Relaxed structures: Cmcm NiB(110) on P-62m TaN(10-10)

4 cells of NiB(110) on 3 of TaN(10-10), with [001] along [0001]; the film is strained by −0.9% and −1.8% in the plane and +1.7% along its normal. The learned potential PET-MAD placed the film on the substrate, for up to three pairs of terminations. DFT then relaxed up to 6 Å on each side of the interface, with the rest of the substrate held and the rest of the film rigid, and the same atoms of each slab alone.

The interface (32 B, 27 N, 32 Ni and 27 Ta atoms), relaxed in r2SCAN+rVV10:
118
Lattice="2.905 0 0 0 15.5782 0 0 0 38.4" pbc="T T F"
Ta 1.453 0.236 7.712
N 0.005 1.69 7.687
Ta 1.453 5.429 7.712
N 0.005 6.883 7.687
Ta 1.453 10.622 7.712
N 0.005 12.076 7.687
N 0.002 4.234 8.638
N 0.002 9.427 8.638
N 0.002 14.62 8.638
Ta 1.455 2.652 8.976
Ta 1.455 7.845 8.976
Ta 1.455 13.037 8.976
Ta 0.001 0 10.505
N 0.002 2.042 10.471
Ta 0.001 5.192 10.505
N 0.002 7.235 10.471
Ta 0.001 10.385 10.505
N 0.002 12.428 10.471
Ta 1.453 2.595 11.983
Ta 1.453 7.788 11.983
Ta 1.453 12.98 11.983
N 0 4.173 12.261
N 0 9.366 12.261
N 0 14.559 12.261
N 0 1.577 13.226
N 0 6.769 13.226
N 0 11.962 13.226
Ta 1.452 0 13.493
Ta 1.452 5.193 13.493
Ta 1.452 10.386 13.493
Ta 0 2.63 14.942
N 0 4.668 14.968
Ta 0 7.798 15.008
N 0 9.829 15.023
Ta 0 12.963 15.007
N 0 15.001 14.973
Ta 1.453 0.031 16.455
Ta 1.453 5.238 16.452
N 0 1.587 16.649
Ta 1.453 10.353 16.563
N 0 6.795 16.778
N 0 11.961 16.796
N 0 4.191 17.64
N 0 14.693 17.747
Ta 1.453 2.62 17.843
N 0 9.331 17.864
Ta 1.452 13.106 17.984
Ta 1.453 7.634 18.152
N 0.001 2.205 19.311
N 0 6.717 19.429
Ta 0 10.705 19.396
N 2.905 12.696 19.433
Ta 0.001 0.235 19.541
Ta 0.001 4.698 19.65
Ni 1.454 13.775 20.688
Ni 1.453 2.359 20.794
Ni 1.454 6.51 20.958
Ni 1.454 10.075 21.271
B 1.454 0.253 21.439
B 1.454 4.36 21.512
B 1.454 8.241 21.844
B 1.454 12.038 21.778
B 0.002 14.973 21.81
B 0.001 3.457 21.872
B 0.001 7.293 22.149
B 0.002 11.162 22.094
Ni 0.001 1.44 22.703
Ni 0.001 5.366 22.818
Ni 0.002 13.129 22.769
Ni 0.001 9.206 22.993
Ni 1.454 3.37 23.523
Ni 1.454 15.063 23.511
Ni 1.454 11.162 23.734
Ni 1.454 7.248 23.757
B 1.454 1.458 24.3
B 1.454 5.323 24.388
B 1.454 13.179 24.382
B 1.454 9.253 24.491
B 0.002 0.53 24.686
B 0.002 4.391 24.736
B 0.002 12.237 24.78
B 0.002 8.306 24.862
Ni 0.001 2.497 25.504
Ni 0.001 14.221 25.523
Ni 0.001 6.38 25.6
Ni 0.001 10.314 25.608
Ni 1.455 0.545 26.375
Ni 1.455 4.439 26.375
Ni 1.455 8.334 26.375
Ni 1.455 12.228 26.375
B 1.452 2.527 27.146
B 1.452 6.422 27.146
B 1.452 10.317 27.146
B 1.452 14.211 27.146
B 0 1.58 27.519
B 0 5.475 27.519
B 0 9.369 27.519
B 0 13.264 27.519
Ni 0.001 3.551 28.267
Ni 0.001 7.446 28.267
Ni 0.001 11.341 28.267
Ni 0.001 15.235 28.267
Ni 1.454 1.63 29.075
Ni 1.454 5.524 29.075
Ni 1.454 9.419 29.075
Ni 1.454 13.313 29.075
B 1.452 3.521 29.989
B 1.452 7.416 29.989
B 1.452 11.31 29.989
B 1.452 15.205 29.989
B 2.903 2.564 30.271
B 2.903 6.459 30.271
B 2.903 10.353 30.271
B 2.903 14.248 30.271
Ni 2.904 0.645 30.765
Ni 2.904 4.54 30.765
Ni 2.904 8.434 30.765
Ni 2.904 12.329 30.765

The strained slab of Cmcm NiB(110) alone (32 B and 32 Ni atoms), relaxed in r2SCAN+rVV10:
64
Lattice="2.905 0 0 0 15.5782 0 0 0 23.04" pbc="T T F"
Ni 1.46 2.424 6.673
Ni 1.46 6.319 6.673
Ni 1.46 10.213 6.673
Ni 1.46 14.108 6.673
B 1.46 0.501 7.193
B 1.46 4.395 7.193
B 1.46 8.29 7.193
B 1.46 12.184 7.193
B 0.007 3.463 7.413
B 0.007 7.358 7.414
B 0.007 11.252 7.414
B 0.007 15.147 7.414
Ni 0.007 1.443 8.356
Ni 0.007 5.338 8.356
Ni 0.007 9.232 8.356
Ni 0.007 13.127 8.356
Ni 1.46 3.405 9.197
Ni 1.46 7.3 9.197
Ni 1.46 11.194 9.197
Ni 1.46 15.089 9.197
B 1.46 1.494 9.953
B 1.46 5.389 9.953
B 1.46 9.283 9.953
B 1.46 13.178 9.953
B 0.007 0.551 10.313
B 0.007 4.446 10.313
B 0.007 8.341 10.313
B 0.007 12.235 10.313
Ni 0.007 2.537 11.12
Ni 0.007 6.431 11.12
Ni 0.007 10.326 11.12
Ni 0.007 14.22 11.12
Ni 1.461 0.572 11.924
Ni 1.461 4.467 11.924
Ni 1.461 8.361 11.924
Ni 1.461 12.256 11.924
B 1.458 2.555 12.696
B 1.458 6.45 12.696
B 1.458 10.344 12.696
B 1.458 14.239 12.696
B 0.006 1.608 13.068
B 0.006 5.502 13.068
B 0.006 9.397 13.068
B 0.006 13.291 13.068
Ni 0.007 3.579 13.816
Ni 0.007 7.474 13.816
Ni 0.007 11.368 13.816
Ni 0.007 15.263 13.816
Ni 1.46 1.657 14.625
Ni 1.46 5.552 14.625
Ni 1.46 9.446 14.625
Ni 1.46 13.341 14.625
B 1.458 3.549 15.539
B 1.458 7.443 15.539
B 1.458 11.338 15.539
B 1.458 15.232 15.539
B 0.004 2.592 15.821
B 0.004 6.486 15.821
B 0.004 10.381 15.821
B 0.004 14.275 15.821
Ni 0.006 0.673 16.315
Ni 0.006 4.567 16.315
Ni 0.006 8.462 16.315
Ni 0.006 12.357 16.315

The interface (32 B, 27 N, 32 Ni and 27 Ta atoms), relaxed in r2SCAN+rVV10:
118
Lattice="2.905 0 0 0 15.5782 0 0 0 38.4" pbc="T T F"
Ta 0.007 2.646 7.568
Ta 0.007 7.839 7.568
Ta 0.007 13.032 7.568
N 0.003 4.528 7.705
N 0.003 9.721 7.705
N 0.003 14.913 7.705
Ta 1.456 5.159 9.062
Ta 1.456 10.351 9.062
Ta 1.456 15.544 9.062
N 0.003 1.628 9.288
N 0.003 6.821 9.288
N 0.003 12.014 9.288
N 0.003 4.198 10.373
N 0.003 9.39 10.373
N 0.003 14.583 10.373
Ta 1.455 2.612 10.597
Ta 1.455 7.804 10.597
Ta 1.455 12.997 10.597
Ta 0.002 0.012 12.113
N 0.002 2.032 12.091
Ta 0.002 5.205 12.113
N 0.002 7.225 12.091
Ta 0.002 10.397 12.113
N 0.002 12.417 12.091
Ta 1.452 2.596 13.603
Ta 1.452 7.789 13.603
Ta 1.452 12.982 13.603
N 0 4.173 13.87
N 0 9.366 13.87
N 0 14.559 13.87
N 0 6.763 14.833
N 0 11.972 14.831
N 0 1.58 14.856
Ta 1.452 5.187 15.11
Ta 1.453 10.391 15.064
Ta 1.453 15.575 15.122
N 0 9.802 16.525
Ta 0 2.579 16.639
N 0 4.635 16.613
Ta 0 7.771 16.603
Ta 0 12.95 16.624
N 0 14.994 16.621
Ta 1.453 10.337 17.999
Ta 1.453 5.243 18.114
Ta 1.452 15.52 18.128
N 0 1.531 18.425
N 0 6.798 18.396
N 0 11.856 18.35
N 0 9.374 19.206
N 0 4.3 19.349
N 0 14.434 19.35
Ta 1.453 2.692 19.523
Ta 1.453 7.887 19.623
Ta 1.452 12.84 19.555
Ni 0 5.762 20.904
Ni 0 10.006 20.994
Ni 0 14.111 21.285
Ni 0 2.151 21.503
B 0 12.048 21.512
B 0 7.841 21.559
B 1.452 11.137 21.847
B 0 4.107 21.946
B 1.452 6.98 21.918
B 0 0.324 22.001
B 1.452 3.229 22.237
B 1.452 14.98 22.317
Ni 1.452 8.982 22.815
Ni 1.452 5.177 22.925
Ni 1.452 12.96 22.953
Ni 1.452 1.272 23.201
Ni 0 10.959 23.58
Ni 0 7.089 23.651
Ni 0 3.223 23.892
Ni 0 14.841 23.886
B 0 9.071 24.417
B 0 5.22 24.541
B 0 12.893 24.511
B 0 1.273 24.653
B 1.452 8.14 24.82
B 1.452 11.969 24.844
B 1.452 4.274 24.935
B 1.452 0.315 25.021
Ni 1.452 10.095 25.624
Ni 1.452 6.257 25.666
Ni 1.452 13.966 25.728
Ni 1.452 2.336 25.755
Ni 0.001 0.358 26.517
Ni 0.001 4.252 26.517
Ni 0.001 8.147 26.517
Ni 0.001 12.042 26.517
B 2.903 2.341 27.289
B 2.903 6.235 27.289
B 2.903 10.13 27.289
B 2.903 14.024 27.289
B 1.451 1.393 27.661
B 1.451 5.288 27.661
B 1.451 9.182 27.661
B 1.451 13.077 27.661
Ni 1.452 3.365 28.409
Ni 1.452 7.259 28.409
Ni 1.452 11.154 28.409
Ni 1.452 15.048 28.409
Ni 2.905 1.443 29.218
Ni 2.905 5.338 29.218
Ni 2.905 9.232 29.218
Ni 2.905 13.127 29.218
B 2.902 3.334 30.132
B 2.902 7.229 30.132
B 2.902 11.123 30.132
B 2.902 15.018 30.132
B 1.449 2.377 30.414
B 1.449 6.272 30.414
B 1.449 10.166 30.414
B 1.449 14.061 30.414
Ni 1.45 0.458 30.908
Ni 1.45 4.353 30.908
Ni 1.45 8.248 30.908
Ni 1.45 12.142 30.908

The interface (32 B, 27 N, 32 Ni and 27 Ta atoms), relaxed in r2SCAN+rVV10:
118
Lattice="2.905 0 0 0 15.5782 0 0 0 38.4" pbc="T T F"
N 0.005 4.114 7.388
N 0.005 9.307 7.388
N 0.005 14.5 7.388
Ta 1.457 2.806 7.769
Ta 1.457 7.998 7.769
Ta 1.457 13.191 7.769
Ta 0.001 0.018 9.043
Ta 0.001 5.211 9.043
Ta 0.001 10.403 9.043
N 0.004 2.041 9.133
N 0.004 7.234 9.133
N 0.004 12.427 9.133
Ta 1.454 2.601 10.636
Ta 1.454 7.793 10.636
Ta 1.454 12.986 10.636
N 0.001 4.197 10.838
N 0.001 9.389 10.838
N 0.001 14.582 10.838
N 0.001 1.585 11.864
N 0.001 6.778 11.864
N 0.001 11.97 11.864
Ta 1.453 0.003 12.105
Ta 1.453 5.196 12.105
Ta 1.453 10.388 12.105
Ta 0 2.596 13.618
N 0 4.636 13.618
Ta 0 7.789 13.618
N 0 9.829 13.618
Ta 0 12.982 13.618
N 0 15.021 13.618
Ta 1.452 5.184 15.093
Ta 1.452 10.395 15.132
Ta 1.452 15.569 15.13
N 0 1.559 15.368
N 0 6.764 15.357
N 0 11.971 15.383
N 0 4.142 16.288
N 0 9.398 16.384
N 0 14.586 16.396
Ta 1.452 2.575 16.593
Ta 1.452 7.789 16.581
Ta 1.452 12.993 16.621
Ta 2.905 5.18 18.026
N 2.905 7.181 18.037
N 2.905 2.056 18.099
N 2.905 12.464 18.121
Ta 2.905 0.051 18.199
Ta 2.905 10.404 18.186
Ta 1.452 7.767 19.494
Ta 1.452 2.688 19.602
Ta 1.452 13.144 19.557
N 2.904 4.143 19.669
N 2.904 9.19 19.738
N 2.905 14.667 19.986
Ni 2.904 0.834 21.062
Ni 0 4.553 21.447
Ni 2.904 12.131 21.442
B 2.904 14.239 21.422
Ni 2.904 8.575 21.506
B 2.905 6.598 21.77
B 2.905 2.607 21.933
B 1.452 13.342 22.134
B 1.452 1.615 22.205
B 1.452 5.645 22.252
B 2.904 10.389 22.286
B 1.452 9.506 22.544
Ni 1.452 15.237 22.944
Ni 1.452 3.549 23.164
Ni 1.452 7.506 23.199
Ni 1.452 11.448 23.282
Ni 2.905 1.599 23.874
Ni 2.905 5.508 23.914
Ni 2.905 13.36 23.924
Ni 2.904 9.406 24.125
B 2.904 15.301 24.625
B 2.905 3.586 24.718
B 2.905 7.466 24.751
B 2.904 11.447 24.784
B 1.452 14.375 25.021
B 1.452 2.649 25.087
B 1.452 6.537 25.096
B 1.452 10.493 25.176
Ni 1.452 0.753 25.847
Ni 1.452 4.644 25.87
Ni 1.452 8.536 25.941
Ni 1.452 12.488 25.899
Ni 0.001 2.696 26.703
Ni 0.001 6.59 26.703
Ni 0.001 10.485 26.703
Ni 0.001 14.379 26.703
B 2.903 0.784 27.475
B 2.903 4.678 27.475
B 2.903 8.573 27.475
B 2.903 12.467 27.475
B 1.45 3.731 27.848
B 1.45 7.626 27.848
B 1.45 11.52 27.848
B 1.45 15.415 27.848
Ni 1.452 1.808 28.596
Ni 1.452 5.703 28.596
Ni 1.452 9.597 28.596
Ni 1.452 13.492 28.596
Ni 2.904 3.781 29.404
Ni 2.904 7.675 29.404
Ni 2.904 11.57 29.404
Ni 2.904 15.464 29.404
B 2.902 1.778 30.318
B 2.902 5.672 30.318
B 2.902 9.567 30.318
B 2.902 13.461 30.318
B 1.449 0.821 30.6
B 1.449 4.715 30.6
B 1.449 8.61 30.6
B 1.449 12.504 30.6
Ni 1.45 2.796 31.094
Ni 1.45 6.691 31.094
Ni 1.45 10.585 31.094
Ni 1.45 14.48 31.094
